Relaxed structures from a DFT study of interstitial H in a stack of monoclinic HfO2(010) between W(110) electrodes with 5.6 more O per nm²

They can include metastable forms and reference structures, such as a clean host or a free molecule. Learned potentials proposed many of the starting structures, and made any amorphous part.

A periodic cell (HHf56O124W75), relaxed in r2SCAN:
256
Lattice="10.59 0 0 -1.6816 10.0883 0 -0.566 0.2273 30.3975" pbc="T T T"
W 2.517 0.908 0.044
W 5.686 6.887 0
W 10.466 0.089 0.125
W 2.671 3.525 0.065
W 0.267 5.519 0.088
W 3.062 8.84 0.068
W 6.403 0.479 2.135
W 4.454 7.883 2.145
W 9.109 1.152 2.217
W 3.966 2.494 2.229
W 6.66 3.164 2.165
W 9.361 3.831 2.208
W 1.461 4.506 2.248
W 4.194 5.186 2.194
W 6.894 5.855 2.169
W -1.001 6.537 2.206
W 1.699 7.188 2.249
W 7.162 8.546 2.184
W -0.717 9.222 2.25
W 1.997 9.88 2.201
W 1.222 1.83 2.263
W 5.171 1.483 4.397
W 7.872 2.151 4.431
W 2.71 3.499 4.439
W 5.434 4.17 4.418
W 8.143 4.847 4.448
W 2.974 6.189 4.416
W 5.678 6.856 4.419
W 3.231 8.89 4.414
W 5.931 9.544 4.426
W 10.324 0.133 4.46
W 2.436 0.807 4.453
W -0.018 2.835 4.453
W 0.244 5.512 4.491
W 8.389 7.529 4.45
W 0.504 8.202 4.453
W 3.926 2.484 6.614
W 4.192 5.156 6.642
W 2.041 9.881 6.64
W 6.393 0.453 6.683
W 9.111 1.147 6.68
W 1.213 1.81 6.66
W 6.654 3.169 6.655
W 9.358 3.833 6.739
W 1.465 4.495 6.67
W 6.914 5.838 6.662
W 1.766 7.202 6.67
W 4.439 7.857 6.675
W 7.16 8.538 6.681
W -0.738 9.19 6.714
W -0.989 6.508 6.768
W 2.456 0.808 8.796
W 5.159 1.551 8.81
W 5.328 4.175 8.801
W 2.918 6.096 8.841
W 5.59 6.893 8.773
W 0.668 8.219 8.8
W 5.903 9.583 8.828
W 10.284 0.148 8.879
W 7.806 2.111 8.895
W 2.671 3.388 8.897
W 0.012 2.838 8.962
W 8.046 4.793 8.988
W 0.381 5.497 8.961
W 8.209 7.468 9.017
W 3.185 8.91 9.058
H -0.374 9.575 9.612
O -0.477 7.127 10.13
O 4.952 8.31 10.204
O -0.75 4.463 10.303
O 4.713 5.714 10.406
O 8.089 8.895 10.538
O 7.834 0.749 10.608
O 7.803 3.36 10.614
O 5.175 0.64 10.67
O -0.224 1.484 10.655
O 1.824 5.868 10.683
O 7.693 6.191 10.708
O 2.012 8.478 10.759
O 2.519 0.759 10.853
O 3.064 3.367 10.908
Hf 6.513 2.043 11.543
Hf 1.453 2.225 11.65
Hf 5.986 7.146 11.677
Hf 0.701 7.224 11.824
Hf 9.33 0.099 12.03
Hf 8.422 4.786 12.061
Hf 3.184 4.993 12.058
Hf 2.226 10.085 12.15
O 6.662 3.858 12.702
O 6.027 8.907 12.668
O 1.449 3.959 12.765
O 0.617 8.917 12.874
O -0.706 6.225 12.994
O 4.635 6.327 13.005
O 0.125 1.289 13.156
O 5.36 1.284 13.158
O 8.005 1.332 13.169
O 7.243 6.265 13.216
O 2.719 1.349 13.297
O 1.973 6.361 13.253
O 9.374 3.812 13.545
O 3.306 8.877 13.48
O 8.533 8.929 13.507
O 4.051 3.906 13.582
Hf 5.804 4.912 14.232
Hf 4.982 9.961 14.172
Hf 0.5 4.909 14.261
Hf -0.373 10.008 14.283
Hf 8.504 7.22 14.647
Hf 9.333 2.124 14.69
Hf 4.05 2.172 14.711
Hf 3.239 7.231 14.698
O 0.492 3.183 15.346
O 5.806 3.2 15.337
O -0.356 8.233 15.334
O 4.999 8.241 15.292
O 7.922 0.743 15.686
O -0.879 5.802 15.747
O 1.777 5.802 15.724
O 7.074 5.799 15.713
O -0.029 0.748 15.807
O 5.286 0.745 15.774
O 2.624 0.758 15.755
O 4.432 5.816 15.758
O 2.313 8.255 16.148
O 3.146 3.207 16.191
O 8.443 3.19 16.164
O 7.61 8.237 16.152
Hf 6.706 2.132 16.827
Hf 0.558 7.189 16.829
Hf 5.871 7.183 16.825
Hf 1.405 2.149 16.86
Hf 3.147 4.949 17.269
Hf 8.436 4.935 17.255
Hf 2.312 9.991 17.267
Hf 7.599 9.966 17.277
O 1.408 3.895 17.924
O 6.699 3.882 17.913
O 0.569 8.93 17.919
O 5.855 8.928 17.908
O 0.122 1.27 18.312
O 5.419 1.28 18.295
O -0.726 6.319 18.281
O 4.577 6.323 18.284
O 2.771 1.284 18.382
O 8.064 1.273 18.373
O 1.928 6.338 18.365
O 7.222 6.325 18.371
O 9.339 3.881 18.749
O 4.052 3.891 18.758
O 3.216 8.935 18.756
O 8.498 8.926 18.765
Hf 0.49 4.926 19.419
Hf 5.795 4.926 19.419
Hf -0.336 9.971 19.427
Hf 4.958 9.978 19.424
Hf 3.21 7.199 19.85
Hf 4.05 2.15 19.858
Hf 9.344 2.149 19.868
Hf 8.502 7.191 19.863
O 0.49 3.186 20.503
O 5.789 3.194 20.519
O -0.342 8.234 20.506
O 4.963 8.244 20.508
O 2.628 0.739 20.879
O 7.923 0.748 20.9
O 1.78 5.805 20.857
O 7.074 5.812 20.883
O -0.024 0.756 20.999
O 5.277 0.759 20.976
O -0.863 5.797 20.957
O 4.434 5.811 20.954
O 3.119 3.191 21.309
O 8.422 3.196 21.331
O 2.304 8.247 21.336
O 7.615 8.245 21.37
Hf 1.402 2.122 22.018
Hf 6.702 2.136 22.025
Hf 0.573 7.177 22.001
Hf 5.872 7.205 22.014
Hf 3.15 4.933 22.408
Hf 8.443 4.938 22.447
Hf 2.327 9.977 22.452
Hf 7.601 9.976 22.486
O 1.415 3.872 23.062
O 6.714 3.873 23.108
O 0.573 8.91 23.128
O 5.862 8.93 23.138
O 2.773 1.279 23.486
O 5.425 1.27 23.516
O -0.719 6.34 23.47
O 1.95 6.331 23.482
O 4.594 6.342 23.474
O 0.121 1.239 23.55
O 8.058 1.271 23.57
O 7.239 6.332 23.554
O 4.079 3.895 23.854
O 9.344 3.86 23.877
O 3.233 8.921 23.935
O 8.481 8.914 24.003
Hf 0.505 4.926 24.535
Hf 5.815 4.958 24.564
Hf -0.348 9.908 24.592
Hf 4.939 9.95 24.65
Hf 3.98 2.188 25.001
Hf 3.257 7.162 25.026
Hf 9.278 2.159 25.076
Hf 8.519 7.175 25.116
O 0.395 3.217 25.637
O 5.63 3.314 25.75
O 4.944 8.239 25.795
O -0.384 8.265 25.837
O 1.855 5.77 25.93
O 2.539 0.781 25.953
O 7.142 5.771 26.049
O 7.821 0.775 26.107
O -0.799 5.778 26.068
O 4.494 5.804 26.13
O 5.179 0.895 26.281
O 2.949 3.224 26.352
O 8.205 3.261 26.372
O 2.268 8.312 26.393
O -0.194 0.863 26.494
O 7.5 8.263 26.578
Hf 0.767 7.013 27.138
Hf 6.569 2.343 27.243
Hf 5.951 6.993 27.21
Hf 1.226 2.339 27.283
Hf 2.034 10.008 27.436
Hf 3.491 4.714 27.69
Hf 8.84 4.781 27.705
Hf 7.36 9.96 27.665
O -0.521 3.172 28.288
O 2.308 1.046 28.448
O 2.432 6.351 28.4
O 1.914 3.791 28.498
O -0.24 5.94 28.488
O 7.489 1.057 28.64
O 4.799 3.047 28.553
O 7.655 6.345 28.646
O 1.015 8.571 28.611
O 7.295 3.712 28.711
O 5.062 5.776 28.689
O 5.755 8.453 28.694
O -1.811 9.022 29.016
O 3.377 10.249 29.028
W -0.526 2.99 30.272
W -0.099 8.475 30.333
W 5.446 9.809 30.282
W 4.609 1.772 30.354
W 7.451 2.354 30.375
W 4.835 4.392 30.353
W 7.59 5.044 30.377
W 2.393 6.423 30.387
W 7.868 7.673 30.361

A periodic cell (HHf56O124W75), relaxed in r2SCAN:
256
Lattice="10.59 0 0 -1.6816 10.0883 0 -0.566 0.2273 30.3975" pbc="T T T"
W 2.517 0.917 0.043
W 5.683 6.901 0
W 10.464 0.101 0.126
W 2.672 3.536 0.066
W 0.266 5.531 0.087
W 3.063 8.852 0.069
W 6.403 0.491 2.141
W 4.454 7.897 2.148
W 9.108 1.162 2.219
W 3.967 2.506 2.229
W 6.66 3.177 2.167
W 9.36 3.843 2.21
W 1.46 4.517 2.247
W 4.193 5.2 2.195
W 6.893 5.867 2.17
W -1.001 6.55 2.207
W 1.699 7.2 2.248
W 7.161 8.557 2.185
W 1.998 9.892 2.203
W 1.223 1.842 2.263
W -0.715 9.234 2.251
W 5.171 1.499 4.4
W 7.874 2.164 4.437
W 2.711 3.511 4.437
W 5.433 4.184 4.421
W 8.143 4.859 4.448
W 2.971 6.204 4.415
W 5.678 6.873 4.421
W 8.391 7.542 4.448
W 3.229 8.903 4.42
W 5.932 9.56 4.43
W 10.323 0.144 4.461
W 2.439 0.822 4.454
W -0.02 2.846 4.452
W 0.248 5.526 4.49
W 0.504 8.218 4.458
W 1.214 1.826 6.649
W 3.921 2.497 6.632
W 4.185 5.176 6.636
W 2.048 9.904 6.644
W 6.39 0.469 6.693
W 9.121 1.159 6.695
W 6.652 3.185 6.651
W 9.36 3.849 6.737
W 1.457 4.507 6.667
W 6.916 5.855 6.661
W 1.764 7.22 6.685
W 4.437 7.871 6.675
W 7.164 8.556 6.685
W -0.732 9.206 6.716
W -0.991 6.523 6.762
W 2.415 0.789 8.818
W 5.363 4.227 8.791
W 2.92 6.098 8.841
W 5.592 6.906 8.77
W 0.658 8.262 8.772
W 5.904 9.582 8.809
W 10.35 0.165 8.896
W 5.133 1.571 8.851
W 7.81 2.127 8.87
W 2.644 3.404 8.876
W 0.007 2.855 8.964
W 8.05 4.805 8.988
W 0.386 5.504 8.954
W 8.239 7.506 9.014
W 3.191 8.962 9.072
O -0.464 7.156 10.101
H 5.2 2.937 10.176
O 4.961 8.316 10.201
O -0.771 4.485 10.306
O 4.7 5.736 10.398
O 8.237 8.952 10.522
O 7.878 0.732 10.575
O 7.766 3.366 10.598
O 5.197 0.556 10.67
O -0.246 1.522 10.659
O 1.809 5.865 10.678
O 7.689 6.22 10.71
O 2.447 0.679 10.848
O 2.017 8.463 10.771
O 3.027 3.355 10.902
Hf 6.557 1.999 11.559
Hf 1.445 2.215 11.64
Hf 5.962 7.133 11.676
Hf 0.693 7.224 11.811
Hf 7.669 10.177 12.024
Hf 8.412 4.789 12.056
Hf 3.164 4.978 12.053
Hf 2.215 10.063 12.151
O 6.677 3.832 12.717
O 6.038 8.901 12.653
O 1.441 3.943 12.771
O 0.631 8.893 12.903
O -0.716 6.222 12.987
O 4.621 6.313 13.004
O 5.356 1.271 13.145
O 8.002 1.323 13.149
O 0.122 1.279 13.156
O 1.962 6.349 13.246
O 7.229 6.255 13.214
O 2.716 1.34 13.282
O 9.373 3.805 13.53
O 3.307 8.866 13.473
O 8.536 8.917 13.499
O 4.049 3.893 13.569
Hf 5.798 4.898 14.224
Hf 4.979 9.946 14.168
Hf 0.49 4.907 14.254
Hf -0.376 9.999 14.283
Hf 8.496 7.211 14.644
Hf 9.329 2.124 14.684
Hf 4.043 2.163 14.703
Hf 3.229 7.218 14.692
O 0.479 3.18 15.345
O 5.793 3.192 15.338
O -0.373 8.23 15.343
O 4.993 8.23 15.282
O 7.918 0.739 15.672
O 2.619 0.754 15.748
O -0.888 5.795 15.741
O 1.768 5.797 15.719
O 7.066 5.791 15.71
O -0.035 0.745 15.803
O 5.282 0.734 15.764
O 4.423 5.809 15.754
O 2.306 8.25 16.141
O 7.599 8.232 16.144
O 3.136 3.202 16.18
O 8.433 3.186 16.156
Hf 6.701 2.125 16.822
Hf 0.552 7.184 16.827
Hf 5.864 7.175 16.82
Hf 1.399 2.145 16.855
Hf 3.141 4.943 17.264
Hf 8.43 4.929 17.252
Hf 2.308 9.985 17.262
Hf 7.594 9.96 17.272
O 1.403 3.889 17.921
O 6.695 3.875 17.91
O 0.567 8.925 17.917
O 5.848 8.923 17.901
O 0.117 1.266 18.309
O 5.414 1.274 18.288
O -0.732 6.313 18.277
O 4.572 6.318 18.28
O 2.766 1.279 18.376
O 8.06 1.267 18.366
O 1.923 6.333 18.361
O 7.217 6.32 18.367
O 9.335 3.875 18.744
O 4.048 3.886 18.751
O 3.212 8.93 18.75
O 8.493 8.921 18.759
Hf 0.485 4.922 19.416
Hf 5.79 4.922 19.416
Hf -0.341 9.968 19.424
Hf 4.953 9.974 19.42
Hf 3.204 7.195 19.847
Hf 4.044 2.146 19.855
Hf 9.339 2.145 19.865
Hf 8.496 7.187 19.861
O 0.484 3.183 20.499
O 5.783 3.191 20.515
O -0.348 8.231 20.502
O 4.958 8.241 20.503
O 2.622 0.737 20.875
O 7.918 0.746 20.895
O 1.774 5.804 20.853
O 7.069 5.81 20.879
O -0.029 0.753 20.996
O 5.272 0.756 20.971
O -0.868 5.794 20.953
O 4.429 5.808 20.95
O 3.114 3.189 21.305
O 8.418 3.194 21.328
O 2.3 8.245 21.333
O 7.611 8.243 21.366
Hf 1.398 2.12 22.016
Hf 6.698 2.135 22.023
Hf 0.569 7.176 21.999
Hf 5.867 7.204 22.012
Hf 3.145 4.931 22.406
Hf 8.439 4.936 22.445
Hf 2.323 9.976 22.451
Hf 7.597 9.975 22.485
O 1.41 3.871 23.06
O 6.709 3.873 23.104
O 0.569 8.91 23.125
O 5.857 8.93 23.135
O 0.117 1.239 23.548
O 2.77 1.279 23.484
O 5.42 1.27 23.512
O -0.723 6.339 23.467
O 1.946 6.331 23.479
O 4.59 6.342 23.471
O 8.054 1.27 23.568
O 7.236 6.332 23.552
O 4.074 3.896 23.853
O 9.339 3.86 23.877
O 3.229 8.921 23.932
O 8.477 8.913 24
Hf 0.501 4.927 24.535
Hf 5.812 4.959 24.564
Hf -0.351 9.909 24.591
Hf 4.935 9.952 24.649
Hf 3.975 2.189 25.001
Hf 3.254 7.164 25.025
Hf 9.273 2.159 25.077
Hf 8.516 7.176 25.115
O 0.391 3.217 25.636
O 5.627 3.315 25.746
O 4.942 8.24 25.791
O -0.387 8.266 25.834
O 1.852 5.773 25.928
O 2.537 0.782 25.951
O 7.139 5.774 26.048
O 7.817 0.776 26.106
O -0.802 5.779 26.066
O 4.491 5.806 26.128
O 5.176 0.898 26.278
O 2.945 3.226 26.352
O 8.201 3.263 26.373
O 2.266 8.316 26.391
O -0.198 0.866 26.495
O 7.499 8.266 26.577
Hf 0.766 7.017 27.138
Hf 6.564 2.348 27.244
Hf 5.949 6.997 27.21
Hf 1.219 2.345 27.286
Hf 2.031 10.012 27.436
Hf 3.489 4.718 27.691
Hf 8.837 4.784 27.706
Hf 7.354 9.962 27.667
O -0.523 3.179 28.288
O 2.306 1.052 28.446
O 2.429 6.356 28.399
O 4.797 3.055 28.55
O 1.912 3.797 28.498
O -0.245 5.948 28.487
O 7.488 1.067 28.64
O 7.651 6.352 28.646
O 1.012 8.577 28.608
O 7.291 3.72 28.711
O 5.057 5.785 28.69
O 5.752 8.466 28.686
O -1.814 9.031 29.019
O 3.375 10.261 29.026
W -0.528 2.999 30.276
W -0.099 8.486 30.334
W 5.446 9.818 30.281
W 4.61 1.782 30.355
W 7.45 2.365 30.376
W 4.834 4.402 30.353
W 7.588 5.055 30.377
W 2.391 6.434 30.387
W 7.865 7.683 30.364

A periodic cell (HHf56O124W75), relaxed in r2SCAN:
256
Lattice="10.59 0 0 -1.6816 10.0883 0 -0.566 0.2273 30.3975" pbc="T T T"
W 2.447 0.896 0.029
W 10.398 0.089 0.123
W 2.601 3.52 0.051
W 0.176 5.502 0.077
W 2.999 8.835 0.066
W 6.318 0.474 2.135
W 6.576 3.159 2.147
W 6.809 5.846 2.147
W 4.369 7.877 2.133
W 9.022 1.145 2.2
W 3.879 2.485 2.215
W 9.273 3.82 2.199
W 1.37 4.49 2.229
W 4.106 5.178 2.188
W -1.091 6.535 2.19
W 1.603 7.18 2.224
W 7.073 8.539 2.167
W -0.806 9.218 2.236
W 1.908 9.875 2.185
W 1.137 1.823 2.253
W 2.342 0.805 4.445
W 5.076 1.474 4.375
W 7.78 2.14 4.429
W -0.121 2.818 4.446
W 2.614 3.486 4.427
W 5.344 4.156 4.405
W 8.044 4.836 4.436
W 2.87 6.175 4.38
W 5.588 6.846 4.395
W 8.29 7.525 4.424
W 0.397 8.198 4.441
W 3.126 8.877 4.391
W 5.846 9.538 4.401
W 10.226 0.129 4.456
W 0.142 5.499 4.465
W 6.289 0.442 6.632
W 3.833 2.474 6.624
W 6.546 3.156 6.649
W 1.353 4.479 6.62
W 4.078 5.142 6.599
W 6.832 5.831 6.637
W 1.645 7.203 6.631
W 4.335 7.834 6.575
W 1.931 9.891 6.608
W 8.996 1.143 6.726
W 1.105 1.798 6.669
W 9.239 3.808 6.737
W -1.105 6.501 6.742
W 7.078 8.538 6.691
W -0.842 9.2 6.713
W 5.478 6.903 8.685
W 0.531 8.234 8.738
W 2.339 0.766 8.817
W 5.086 1.431 8.808
W 5.296 4.294 8.808
W 0.172 5.504 8.828
W 2.776 6.082 8.76
W 5.733 9.522 8.759
W 7.675 2.123 8.928
W 2.558 3.449 8.867
W 3.132 8.804 8.947
W 10.213 0.143 9.02
W -0.08 2.843 8.962
W 7.92 4.787 9.014
W 8.197 7.513 9.047
H 4.295 2.927 9.519
O 8.246 0.57 10.2
O -0.359 7.049 10.153
O 4.807 8.135 10.245
O -0.779 4.411 10.296
O 8.358 8.856 10.576
O -0.204 1.571 10.712
O 7.644 3.322 10.737
O 7.758 6.168 10.697
O 2.085 8.627 10.696
O 5.115 1.188 10.849
O 2.347 6.105 10.799
O 2.43 0.708 10.858
O 2.895 3.401 10.899
O 5.21 4.757 11.072
Hf 6.026 7.049 11.642
Hf 1.474 2.213 11.722
Hf 5.856 2.902 11.717
Hf 0.902 7.24 11.795
Hf 7.739 10.163 12.048
Hf 8.565 4.771 12.093
Hf 3.275 4.945 12.15
Hf 2.343 10.146 12.127
O 6.132 8.851 12.57
O -0.571 6.203 12.946
O 0.762 8.891 12.89
O 1.724 3.868 13.012
O 7.062 3.793 13.122
O 4.695 6.319 13.091
O 0.25 1.247 13.193
O 8.219 1.194 13.246
O 7.331 6.275 13.211
O 2.842 1.328 13.291
O 5.513 1.324 13.253
O 4.461 3.68 13.346
O 2.042 6.347 13.315
O 9.657 3.732 13.416
O 3.419 8.904 13.418
O 8.645 8.913 13.497
Hf 5.121 9.988 14.099
Hf 0.591 4.93 14.287
Hf 5.92 4.966 14.325
Hf -0.258 9.983 14.277
Hf 9.413 2.128 14.694
Hf 8.576 7.244 14.652
Hf 3.321 7.291 14.693
Hf 4.162 2.125 14.761
O 5.082 8.271 15.282
O 0.486 3.234 15.449
O -0.288 8.234 15.35
O 5.758 3.287 15.508
O 7.977 0.766 15.73
O -0.824 5.812 15.735
O 7.144 5.84 15.75
O 0.045 0.753 15.803
O 2.697 0.767 15.767
O 5.356 0.755 15.814
O 1.839 5.828 15.771
O 4.483 5.844 15.756
O 8.442 3.242 16.096
O 3.139 3.266 16.095
O 2.372 8.288 16.146
O 7.672 8.264 16.147
Hf 6.768 2.143 16.844
Hf 0.625 7.196 16.843
Hf 5.925 7.227 16.84
Hf 1.464 2.165 16.851
Hf 8.504 4.94 17.264
Hf 3.203 4.958 17.264
Hf 2.377 10 17.291
Hf 7.662 9.995 17.272
O 0.636 8.934 17.939
O 5.919 8.944 17.927
O 1.512 3.882 17.974
O 6.817 3.875 17.982
O 0.179 1.28 18.315
O 5.48 1.287 18.324
O -0.664 6.321 18.283
O 4.636 6.333 18.288
O 2.832 1.293 18.385
O 8.126 1.284 18.391
O 1.988 6.344 18.38
O 7.282 6.34 18.374
O 4.139 3.879 18.721
O 9.432 3.868 18.72
O 3.279 8.935 18.763
O 8.553 8.934 18.762
Hf 0.548 4.926 19.418
Hf 5.85 4.931 19.416
Hf -0.289 9.979 19.423
Hf 5.01 9.988 19.435
Hf 4.095 2.163 19.862
Hf 9.389 2.159 19.874
Hf 3.256 7.204 19.86
Hf 8.544 7.205 19.865
O 0.516 3.2 20.529
O 5.809 3.213 20.548
O -0.307 8.244 20.513
O 5.001 8.252 20.522
O 2.663 0.746 20.885
O 7.958 0.755 20.914
O 1.816 5.811 20.869
O 7.109 5.821 20.89
O 0.009 0.761 21.001
O 5.312 0.765 20.985
O -0.829 5.802 20.954
O 4.469 5.814 20.959
O 3.137 3.205 21.297
O 8.438 3.211 21.315
O 2.334 8.251 21.338
O 7.643 8.25 21.369
Hf 1.431 2.124 22.019
Hf 6.727 2.142 22.03
Hf 0.599 7.177 22
Hf 5.9 7.203 22.018
Hf 3.174 4.938 22.407
Hf 8.468 4.946 22.439
Hf 2.35 9.982 22.448
Hf 7.624 9.982 22.481
O 1.448 3.867 23.078
O 6.745 3.872 23.122
O 0.596 8.908 23.129
O 5.885 8.926 23.146
O 2.792 1.275 23.487
O 5.442 1.269 23.523
O -0.702 6.341 23.468
O 1.966 6.33 23.489
O 4.61 6.344 23.479
O 0.138 1.237 23.552
O 8.076 1.269 23.567
O 7.257 6.332 23.558
O 4.101 3.888 23.846
O 9.367 3.855 23.862
O 3.245 8.917 23.935
O 8.494 8.91 23.999
Hf 0.515 4.922 24.529
Hf 5.825 4.952 24.56
Hf -0.338 9.899 24.58
Hf 4.947 9.94 24.639
Hf 3.978 2.188 25.003
Hf 3.258 7.161 25.03
Hf 9.277 2.162 25.069
Hf 8.519 7.177 25.115
O 0.387 3.217 25.638
O 5.615 3.319 25.755
O 4.933 8.241 25.808
O -0.392 8.265 25.84
O 1.858 5.759 25.939
O 2.522 0.781 25.954
O 7.802 0.78 26.1
O -0.803 5.771 26.058
O 4.489 5.8 26.127
O 7.142 5.765 26.055
O 5.158 0.897 26.29
O 2.931 3.22 26.344
O 8.187 3.26 26.351
O 2.251 8.307 26.391
O -0.218 0.865 26.5
O 7.479 8.263 26.568
Hf 0.747 7.003 27.136
Hf 6.552 2.338 27.23
Hf 5.936 6.98 27.209
Hf 1.204 2.331 27.276
Hf 2.012 10 27.43
Hf 7.328 9.96 27.648
Hf 3.449 4.719 27.675
Hf 8.805 4.781 27.685
O -0.563 3.165 28.277
O 2.287 1.041 28.445
O 2.387 6.35 28.399
O 1.868 3.795 28.482
O -0.29 5.951 28.482
O 7.449 1.043 28.629
O 4.751 3.041 28.553
O 7.608 6.339 28.63
O 0.968 8.567 28.606
O 7.253 3.711 28.689
O 5.016 5.772 28.685
O 5.743 8.43 28.714
O -1.876 9.022 29.008
O 3.352 10.227 29.029
W 4.542 1.768 30.34
W -0.59 2.988 30.254
W 4.762 4.381 30.345
W 7.791 7.669 30.337
W -0.171 8.472 30.315
W 5.349 9.815 30.264
W 7.377 2.35 30.369
W 7.528 5.039 30.354
W 2.326 6.417 30.386
W 5.038 7.108 30.387
